Relaxed point defects in YSc2S6Ag3 (P31m)

Each is one defect in a periodic cell, named by the atoms that it adds and removes. Nearby atoms may have rearranged, and its site needn't be the most stable one. Unless it was free, the lattice is the bulk crystal's, which may come from another functional.

Y in place of one S atom (Ag12S23Sc8Y5, charge +1), loosely relaxed in r2SCAN:
48
Lattice="-6.6847 0 6.7069 -6.6847 0 -6.7069 0 -11.5783 0" pbc="T T T"
Sc -6.673 -3.846 -6.568
Sc -6.722 -7.781 -6.539
S -7.815 -9.661 -5.297
S -7.651 -5.793 -5.268
S -7.877 -1.985 -5.322
Ag -5.055 -1.291 -4.602
Ag -5.334 -10.259 -4.338
Ag -8.63 -5.778 -3.094
Ag -7.508 -0.973 -3.108
Ag -4.45 -7.573 -2.823
Ag -4.326 -3.988 -2.796
S -8.837 -7.704 -1.49
S -8.819 -3.885 -1.474
S -9.059 -11.57 -1.377
S -5.546 -9.532 -1.433
S -2.217 -7.814 -1.373
S -5.656 -5.752 -1.431
S -2.177 -3.72 -1.383
S -5.613 -2.044 -1.449
S -2.702 -11.56 -1.304
Sc -9.982 -9.487 -0.269
Sc -9.921 -2.089 -0.228
Y -6.622 -11.558 -0.1
Sc -6.641 -7.657 -0.057
Sc -6.682 -3.889 0.044
Y -10.031 -5.807 0.118
Y -3.333 -5.767 0.119
Sc -3.432 -9.636 0.227
Sc -3.496 -1.908 0.191
S -7.952 -9.569 1.34
S -11.154 -7.907 1.446
S -7.69 -5.798 1.448
S -7.958 -1.971 1.374
S -4.451 -11.561 1.54
S -4.589 -7.761 1.462
S -4.574 -3.792 1.477
S -11.138 -3.726 1.48
Y -9.02 -11.516 2.842
Ag -6.089 -11.431 3.467
Ag -7.303 -8.738 3.586
Ag -8.298 -5.792 3.816
Ag -7.293 -2.343 3.756
Ag -4.445 -7.446 3.864
Ag -4.482 -4.036 3.901
S -5.507 -9.519 5.297
S -5.7 -5.794 5.375
S -5.442 -2.063 5.407
Y -6.933 -0.012 6.41

Y in place of one S atom (Ag12S23Sc8Y5, charge +3), relaxed in r2SCAN:
48
Lattice="-6.6847 0 6.7069 -6.6847 0 -6.7069 0 -11.5783 0" pbc="T T T"
Sc -6.763 -3.822 -6.621
Sc -6.798 -7.747 -6.55
S -7.705 -5.745 -5.276
S -7.879 -9.563 -5.21
S -7.89 -1.967 -5.25
Ag -5.208 -1.313 -4.337
Ag -5.326 -10.191 -4.23
Ag -8.49 -5.812 -3.025
Ag -4.462 -7.54 -2.83
Ag -4.418 -3.981 -2.839
Ag -7.929 -1.68 -2.824
S -5.525 -9.516 -1.487
S -8.895 -7.717 -1.474
S -5.713 -5.738 -1.459
S -8.912 -3.816 -1.492
S -5.595 -1.988 -1.505
S -2.419 -11.555 -1.352
S -2.233 -7.76 -1.406
S -2.249 -3.719 -1.412
S -9.164 -11.562 -1.303
Y -6.653 -11.502 -0.171
Sc -10.097 -9.432 -0.243
Sc -10.101 -2.078 -0.209
Sc -6.657 -7.66 -0.067
Y -0.144 -11.512 0.014
Sc -6.682 -3.874 -0.012
Sc -3.404 -9.603 0.147
Y -10.07 -5.784 0.131
Y -3.377 -5.75 0.108
Sc -3.447 -1.892 0.118
S -4.478 -11.552 1.405
S -7.988 -9.61 1.397
S -11.207 -7.871 1.442
S -4.607 -7.777 1.435
S -7.698 -5.76 1.408
S -11.224 -3.677 1.437
S -4.608 -3.712 1.436
S -7.987 -1.862 1.408
Y -9.178 -11.513 2.779
Ag -7.21 -8.497 3.473
Ag -7.226 -2.943 3.489
Ag -4.515 -11.515 3.816
Ag -4.409 -7.438 3.833
Ag -8.146 -5.731 3.812
Ag -4.496 -4.115 3.83
S -5.619 -9.55 5.234
S -5.618 -1.949 5.247
S -5.723 -5.771 5.342

Y in place of one S atom (Ag12S23Sc8Y5, charge +2, atomic moments summing to 0.7 μB), loosely relaxed in r2SCAN:
48
Lattice="-6.6847 0 6.7069 -6.6847 0 -6.7069 0 -11.5783 0" pbc="T T T"
Sc -6.797 -7.715 -6.57
Sc -6.757 -3.86 -6.623
S -7.743 -5.75 -5.283
S -7.885 -1.99 -5.252
S -7.861 -9.539 -5.225
Ag -5.287 -10.177 -4.294
Ag -5.206 -1.336 -4.345
Ag -8.499 -5.823 -3.013
Ag -4.527 -7.557 -2.836
Ag -4.431 -3.944 -2.832
Ag -7.966 -1.635 -2.822
S -5.519 -9.528 -1.487
S -8.884 -7.753 -1.479
S -5.722 -5.732 -1.459
S -8.894 -3.784 -1.503
S -5.603 -1.975 -1.511
S -2.412 -11.554 -1.389
S -2.251 -7.757 -1.422
S -2.248 -3.724 -1.425
S -9.195 -11.563 -1.207
Y -6.656 -11.496 -0.152
Sc -10.115 -9.407 -0.117
Sc -6.685 -7.674 -0.064
Sc -10.114 -2.106 -0.086
Y -0.147 -11.513 0.019
Y -10.04 -5.779 0.044
Sc -6.707 -3.858 -0.009
Sc -3.383 -9.609 0.128
Y -3.402 -5.747 0.086
Sc -3.428 -1.888 0.091
S -4.456 -11.553 1.406
S -7.949 -9.583 1.416
S -4.595 -7.782 1.415
S -11.249 -7.728 1.435
S -7.703 -5.758 1.395
S -11.26 -3.808 1.437
S -4.598 -3.7 1.418
S -7.94 -1.891 1.422
Y -9.228 -11.519 2.717
Ag -7.214 -8.545 3.521
Ag -7.207 -2.936 3.519
Ag -4.462 -11.524 3.821
Ag -4.404 -7.482 3.824
Ag -8.111 -5.744 3.801
Ag -4.459 -4.06 3.823
S -5.606 -9.553 5.267
S -5.731 -5.769 5.273
S -5.602 -1.953 5.286

Y in place of one S atom (Ag12S23Sc8Y5, charge +4, atomic moments summing to 0.6 μB), loosely relaxed in r2SCAN:
48
Lattice="-6.6847 0 6.7069 -6.6847 0 -6.7069 0 -11.5783 0" pbc="T T T"
Sc -6.76 -7.734 -6.595
Sc -6.741 -3.829 -6.626
S -7.844 -9.587 -5.259
S -7.654 -5.756 -5.3
S -7.86 -1.952 -5.273
Ag -5.429 -1.354 -4.125
Ag -5.839 -10.093 -3.83
Ag -8.551 -5.778 -3.104
Ag -4.376 -7.414 -2.904
Ag -4.343 -4.1 -2.852
Ag -8.111 -1.725 -2.854
S -5.484 -9.494 -1.451
S -8.841 -7.627 -1.497
S -8.881 -3.858 -1.491
S -5.572 -1.996 -1.534
S -2.425 -11.552 -1.415
S -2.221 -7.773 -1.413
S -5.693 -5.75 -1.447
S -2.221 -3.725 -1.405
S -9.168 -11.568 -1.293
Sc -10.021 -9.363 -0.356
Y -6.641 -11.523 -0.152
Sc -10.057 -2.134 -0.24
Y -0.159 -11.52 -0.087
Sc -6.665 -7.626 -0.025
Sc -6.662 -3.883 -0.026
Sc -3.379 -9.611 0.146
Y -3.351 -5.756 0.118
Sc -3.426 -1.9 0.089
Y -10.065 -5.793 0.221
S -4.445 -11.565 1.386
S -8.009 -9.625 1.385
S -11.187 -7.983 1.419
S -4.593 -7.797 1.429
S -7.66 -5.74 1.441
S -4.59 -3.695 1.418
S -8.018 -1.832 1.429
S -11.211 -3.61 1.458
Y -9.281 -11.484 2.742
Ag -7.222 -8.547 3.463
Ag -7.235 -2.899 3.498
Ag -4.482 -11.558 3.784
Ag -4.429 -7.414 3.815
Ag -4.506 -4.124 3.799
Ag -8 -5.733 3.865
S -5.585 -9.553 5.201
S -5.582 -1.959 5.243
S -5.666 -5.769 5.363

Y in place of one Ag atom (Ag11S24Sc8Y5, charge +2), loosely relaxed in r2SCAN:
48
Lattice="-6.6847 0 6.7069 -6.6847 0 -6.7069 0 -11.5783 0" pbc="T T T"
S -7.679 -5.786 -5.383
S -7.793 -9.574 -5.342
S -7.797 -2.003 -5.341
Ag -4.177 -7.286 -3.046
Ag -8.249 -5.791 -3.037
Ag -4.185 -4.295 -3.047
Y -4.564 -11.575 -2.924
Ag -7.745 -9.833 -2.925
Ag -7.743 -1.733 -2.926
S -8.979 -11.576 -1.495
S -2.34 -11.577 -1.519
S -5.521 -9.633 -1.483
S -8.834 -7.777 -1.536
S -2.225 -7.846 -1.479
S -5.683 -5.789 -1.524
S -8.835 -3.796 -1.542
S -2.225 -3.728 -1.484
S -5.522 -1.938 -1.483
Sc -10.001 -9.583 -0.119
Sc -10.001 -1.987 -0.122
Sc -6.7 -7.658 0.018
Sc -0.015 -7.703 -0.011
Y -10.06 -5.788 0.018
Y -3.353 -5.788 -0.002
Sc -6.699 -3.919 0.009
Sc -0.015 -3.869 -0.01
Sc -3.32 -9.601 0.158
Sc -3.321 -1.972 0.153
Y -6.754 0 0.211
S -11.001 -11.574 1.224
S -7.903 -9.48 1.346
S -11.208 -7.852 1.324
S -11.205 -3.723 1.321
S -7.906 -2.099 1.345
S -4.324 -11.576 1.402
S -4.545 -7.802 1.376
S -7.712 -5.785 1.365
S -4.545 -3.772 1.37
Ag -7.617 -9.813 3.733
Ag -7.613 -1.751 3.728
Ag -4.324 -7.46 3.78
Ag -8.03 -5.785 3.806
Ag -4.317 -4.129 3.773
Ag -4.823 -0.001 3.776
S -5.526 -9.545 5.172
S -5.698 -5.787 5.189
S -5.528 -2.032 5.173
Y -6.677 0 6.647

Sc in place of one S atom (Ag12S23Sc9Y4, charge +1), relaxed in r2SCAN:
48
Lattice="-6.6847 0 6.7069 -6.6847 0 -6.7069 0 -11.5783 0" pbc="T T T"
Sc -6.799 -7.738 -6.565
Sc -6.789 -3.838 -6.576
S -7.753 -5.786 -5.254
Ag -6.45 -10.135 -3.613
Ag -6.634 -1.258 -3.525
Ag -4.281 -7.297 -2.95
Ag -8.271 -5.811 -2.885
Ag -4.368 -4.152 -2.917
S -5.608 -2.187 -1.461
S -9.178 -0.011 -1.453
S -2.5 -0.006 -1.469
S -5.594 -9.379 -1.437
S -8.959 -7.786 -1.367
S -2.251 -7.813 -1.445
S -5.753 -5.798 -1.434
S -8.949 -3.818 -1.384
S -2.26 -3.777 -1.433
Y -6.701 0.001 -0.424
Sc -10.064 -9.666 -0.067
Sc -10.063 -1.94 -0.08
Sc -6.755 -7.662 0.023
Sc -6.754 -3.916 0.01
Sc -3.53 -9.636 0.062
Y -3.414 -5.803 0.108
Sc -3.534 -1.948 0.057
Y -10.151 -5.794 0.169
Y -0.335 -0.009 0.196
S -4.582 -0.002 1.337
S -7.87 -9.679 1.414
S -1.434 -9.445 1.42
S -11.271 -7.934 1.437
S -4.645 -3.799 1.449
S -11.265 -3.658 1.426
S -1.433 -2.143 1.427
S -7.861 -1.922 1.407
S -4.652 -7.798 1.462
S -7.766 -5.785 1.451
Ag -11.129 -0.065 2.012
Sc -8.459 -0.023 2.844
Ag -7.05 -3.015 3.526
Ag -7.057 -8.702 3.558
Ag -5.297 -11.558 3.669
Ag -4.345 -7.401 3.844
Ag -8.207 -5.785 3.829
Ag -4.338 -4.14 3.845
S -5.753 -5.793 5.313
S -5.655 -9.675 5.424
S -5.663 -1.908 5.388

Sc in place of one S atom (Ag12S23Sc9Y4, charge +3), loosely relaxed in r2SCAN:
48
Lattice="-6.6847 0 6.7069 -6.6847 0 -6.7069 0 -11.5783 0" pbc="T T T"
Sc -6.798 -7.747 -6.555
Sc -6.756 -3.827 -6.605
S -7.856 -9.598 -5.27
S -7.691 -5.749 -5.255
S -7.895 -1.948 -5.294
Ag -5.132 -1.296 -4.397
Ag -5.238 -10.21 -4.344
Ag -8.412 -5.812 -2.977
Ag -7.838 -1.603 -2.877
Ag -4.515 -7.622 -2.809
Ag -4.425 -3.945 -2.815
S -2.466 -11.549 -1.536
S -8.897 -3.797 -1.473
S -5.632 -1.992 -1.469
S -5.57 -9.523 -1.44
S -8.892 -7.719 -1.438
S -2.254 -7.737 -1.389
S -5.702 -5.741 -1.43
S -2.253 -3.741 -1.386
S -9.144 -11.556 -1.311
Sc -10.095 -9.445 -0.212
Sc -10.091 -2.062 -0.197
Y -6.673 -11.511 -0.087
Y -0.203 -11.516 -0.101
Sc -6.669 -7.651 -0.044
Sc -6.693 -3.887 0.001
Sc -3.408 -9.601 0.101
Y -10.066 -5.774 0.137
Sc -3.451 -1.892 0.069
Y -3.376 -5.751 0.165
S -4.426 -11.553 1.389
S -4.612 -7.807 1.445
S -7.693 -5.76 1.44
S -4.613 -3.68 1.441
S -8.06 -9.678 1.499
S -11.221 -7.849 1.454
S -11.226 -3.68 1.454
S -8.057 -1.806 1.5
Sc -9.176 -11.524 2.723
Ag -7.247 -8.507 3.518
Ag -7.24 -2.937 3.528
Ag -4.466 -11.516 3.803
Ag -4.409 -7.409 3.837
Ag -8.192 -5.728 3.822
Ag -4.479 -4.152 3.825
S -5.597 -9.544 5.222
S -5.591 -1.956 5.24
S -5.718 -5.771 5.351

Sc in place of one S atom (Ag12S23Sc9Y4, charge +5), loosely relaxed in r2SCAN:
48
Lattice="-6.6847 0 6.7069 -6.6847 0 -6.7069 0 -11.5783 0" pbc="T T T"
S -8.01 -9.548 -5.356
S -7.687 -5.8 -5.34
S -8.007 -2.042 -5.343
Ag -4.422 -7.406 -3.019
Ag -4.416 -4.188 -2.997
Ag -7.953 -9.636 -2.919
Ag -7.774 -5.77 -2.949
Ag -7.957 -1.955 -2.907
Ag -4.541 -0.018 -2.597
S -5.626 -9.507 -1.654
S -2.223 -0.007 -1.701
S -5.628 -2.09 -1.635
S -2.283 -7.789 -1.495
S -8.949 -7.681 -1.509
S -8.945 -3.912 -1.487
S -2.284 -3.806 -1.467
S -5.714 -5.796 -1.412
S -9.167 -0.013 -1.342
Sc -10.042 -9.436 -0.256
Y -6.712 -0.007 -0.303
Sc -10.034 -2.162 -0.224
Sc -3.451 -9.591 -0.06
Sc -6.72 -7.711 0.002
Sc -0.122 -7.722 -0.006
Sc -6.714 -3.883 0.024
Sc -0.108 -3.864 0.014
Sc -3.46 -2.01 -0.037
Y -3.394 -5.803 0.148
Y -0.269 -0.01 0.054
Y -10.202 -5.804 0.202
S -4.55 -0.007 1.24
S -11.297 -8.026 1.333
S -7.933 -9.768 1.445
S -4.621 -7.892 1.386
S -7.73 -5.801 1.387
S -4.614 -3.719 1.405
S -11.285 -3.592 1.355
S -7.925 -1.801 1.458
Sc -7.121 -11.544 3.181
Ag -7.163 -8.358 3.368
Ag -7.251 -3.162 3.414
Ag -4.06 -11.528 3.537
Ag -8.421 -5.785 3.707
Ag -4.429 -7.379 3.758
Ag -4.487 -4.039 3.824
S -5.664 -9.775 5.077
S -5.64 -1.833 5.117
S -5.739 -5.795 5.243

Sc in place of one S atom (Ag12S23Sc9Y4, charge -1), relaxed in r2SCAN:
48
Lattice="-6.6847 0 6.7069 -6.6847 0 -6.7069 0 -11.5783 0" pbc="T T T"
Sc -6.789 -7.745 -6.552
Sc -6.795 -3.817 -6.571
S -8.106 -9.425 -5.253
S -7.772 -5.78 -5.258
S -8.107 -2.149 -5.252
Ag -6.556 -10.259 -3.519
Ag -6.498 -1.347 -3.537
Ag -4.213 -7.256 -2.953
Ag -8.215 -5.758 -2.878
Ag -4.291 -4.272 -2.934
S -2.211 -7.833 -1.458
S -9.132 -0.005 -1.496
S -5.573 -9.341 -1.438
S -8.957 -7.735 -1.381
S -5.759 -5.799 -1.41
S -8.961 -3.808 -1.372
S -2.234 -3.746 -1.437
S -5.576 -2.256 -1.425
S -2.495 -0.002 -1.42
Y -6.678 -0.008 -0.446
Sc -10.07 -9.674 -0.123
Sc -10.098 -1.88 -0.093
Sc -6.767 -7.69 0.048
Sc -3.529 -9.662 0.077
Y -3.411 -5.8 0.069
Sc -6.779 -3.897 0.06
Sc -3.519 -1.904 0.083
Y -10.156 -5.781 0.184
Y -0.306 0 0.223
S -4.58 -11.574 1.333
S -7.917 -9.686 1.343
S -11.261 -7.911 1.449
S -11.268 -3.647 1.446
S -7.939 -1.906 1.377
S -4.647 -7.777 1.471
S -7.774 -5.797 1.472
S -4.639 -3.804 1.464
Ag -11.16 -11.551 1.891
Sc -8.506 0 2.869
Ag -6.911 -2.9 3.445
Ag -6.937 -8.817 3.475
Ag -5.785 -0.018 3.576
Ag -4.32 -4.203 3.844
Ag -4.361 -7.441 3.868
Ag -8.181 -5.747 3.855
S -5.753 -5.791 5.333
S -5.655 -1.938 5.43
S -5.65 -9.631 5.476

Sc in place of one S atom (Ag12S23Sc9Y4, charge +2, atomic moments summing to 0.7 μB), relaxed in r2SCAN:
48
Lattice="-6.6847 0 6.7069 -6.6847 0 -6.7069 0 -11.5783 0" pbc="T T T"
Sc -6.796 -7.738 -6.564
Sc -6.759 -3.832 -6.619
S -7.88 -9.578 -5.257
S -7.731 -5.747 -5.268
S -7.912 -1.957 -5.289
Ag -5.242 -10.194 -4.294
Ag -5.132 -1.329 -4.314
Ag -8.415 -5.822 -2.965
Ag -7.926 -1.559 -2.871
Ag -4.535 -7.569 -2.812
Ag -4.442 -3.976 -2.822
S -2.408 -11.548 -1.522
S -5.571 -9.532 -1.476
S -8.907 -3.773 -1.479
S -5.641 -1.976 -1.51
S -8.897 -7.755 -1.441
S -2.256 -7.737 -1.412
S -5.732 -5.736 -1.426
S -2.256 -3.742 -1.418
S -9.179 -11.557 -1.235
Y -6.672 -11.509 -0.113
Sc -10.099 -9.44 -0.083
Sc -10.101 -2.071 -0.088
Y -0.156 -11.525 -0.036
Sc -6.688 -7.685 -0.027
Sc -6.715 -3.853 0.014
Sc -3.45 -1.877 0.024
Sc -3.407 -9.611 0.064
Y -10.057 -5.774 0.074
Y -3.406 -5.751 0.123
S -4.426 -11.55 1.375
S -4.587 -7.807 1.427
S -7.71 -5.756 1.406
S -11.253 -3.766 1.445
S -4.597 -3.676 1.414
S -7.983 -9.642 1.472
S -11.242 -7.753 1.453
S -7.987 -1.841 1.472
Sc -9.224 -11.525 2.669
Ag -7.207 -2.914 3.539
Ag -7.213 -8.582 3.559
Ag -4.453 -11.511 3.791
Ag -4.385 -7.441 3.824
Ag -8.146 -5.749 3.798
Ag -4.442 -4.121 3.807
S -5.575 -9.554 5.271
S -5.733 -5.764 5.297
S -5.583 -1.957 5.272

Sc in place of one S atom (Ag12S23Sc9Y4, charge +4, atomic moments summing to 0.5 μB), loosely relaxed in r2SCAN:
48
Lattice="-6.6847 0 6.7069 -6.6847 0 -6.7069 0 -11.5783 0" pbc="T T T"
Sc -6.754 -7.732 -6.593
Sc -6.743 -3.818 -6.611
S -7.862 -9.612 -5.313
S -7.658 -5.755 -5.281
S -7.85 -1.911 -5.303
Ag -5.306 -1.267 -4.147
Ag -5.915 -10.029 -3.814
Ag -8.504 -5.812 -3.057
Ag -4.388 -7.471 -2.871
Ag -8.067 -1.691 -2.879
Ag -4.362 -4.02 -2.833
S -2.475 -11.549 -1.557
S -8.882 -3.839 -1.485
S -5.603 -1.985 -1.524
S -5.549 -9.494 -1.424
S -2.228 -7.754 -1.403
S -8.858 -7.661 -1.442
S -5.684 -5.749 -1.448
S -2.223 -3.737 -1.401
S -9.15 -11.562 -1.296
Sc -10.041 -9.4 -0.273
Y -0.207 -11.521 -0.185
Sc -10.06 -2.106 -0.23
Y -6.658 -11.527 -0.111
Sc -6.662 -7.597 -0.025
Sc -6.659 -3.894 -0.038
Sc -3.411 -9.597 0.1
Y -3.351 -5.75 0.141
Sc -3.434 -1.904 0.055
Y -10.071 -5.782 0.228
S -4.419 -11.562 1.362
S -11.205 -7.94 1.436
S -4.6 -7.804 1.436
S -7.663 -5.736 1.447
S -4.594 -3.677 1.416
S -8.089 -9.725 1.495
S -11.214 -3.599 1.462
S -8.029 -1.835 1.469
Sc -9.14 -0.013 2.714
Ag -7.222 -8.578 3.498
Ag -7.211 -2.927 3.511
Ag -4.43 -11.563 3.759
Ag -4.415 -7.417 3.823
Ag -4.477 -4.156 3.789
Ag -7.997 -5.75 3.865
S -5.559 -9.553 5.203
S -5.567 -1.962 5.226
S -5.666 -5.76 5.364

Sc in place of one Ag atom (Ag11S24Sc9Y4, charge +2), loosely relaxed in r2SCAN:
48
Lattice="-6.6847 0 6.7069 -6.6847 0 -6.7069 0 -11.5783 0" pbc="T T T"
Y -6.669 0 -6.685
S -7.692 -5.785 -5.375
S -7.831 -9.557 -5.342
S -7.835 -2.017 -5.338
Ag -4.179 -7.295 -3.035
Ag -8.222 -5.792 -3.01
Ag -4.189 -4.271 -3.03
Ag -7.784 -9.873 -2.921
Ag -7.787 -1.706 -2.916
Sc -4.489 0 -2.818
S -2.347 -11.577 -1.567
S -5.483 -9.702 -1.592
S -5.485 -1.874 -1.591
S -8.857 -7.805 -1.529
S -2.211 -7.841 -1.496
S -5.691 -5.79 -1.547
S -8.86 -3.769 -1.535
S -2.21 -3.732 -1.498
S -9.032 -11.576 -1.448
Sc -10 -9.599 -0.031
Sc -6.709 -7.66 -0.018
Sc -0.02 -7.703 -0.006
Y -10.065 -5.789 -0.003
Y -3.351 -5.789 -0.014
Sc -6.709 -3.916 -0.028
Sc -0.019 -3.866 -0.002
Sc -10.003 -1.969 -0.032
Sc -3.325 -9.608 0.115
Sc -3.325 -1.963 0.113
Y -6.748 -0.001 0.15
S -7.856 -9.487 1.343
S -11.214 -7.83 1.332
S -4.557 -7.814 1.339
S -7.7 -5.785 1.335
S -4.556 -3.76 1.332
S -11.21 -3.746 1.331
S -7.861 -2.093 1.34
S -11.022 -11.572 1.426
S -4.332 -11.574 1.374
Ag -7.568 -9.792 3.74
Ag -4.32 -7.447 3.747
Ag -4.308 -4.151 3.734
Ag -7.561 -1.771 3.733
Ag -4.891 -0.002 3.739
Ag -8.033 -5.783 3.776
S -5.51 -9.57 5.228
S -5.699 -5.785 5.177
S -5.512 -2.005 5.231
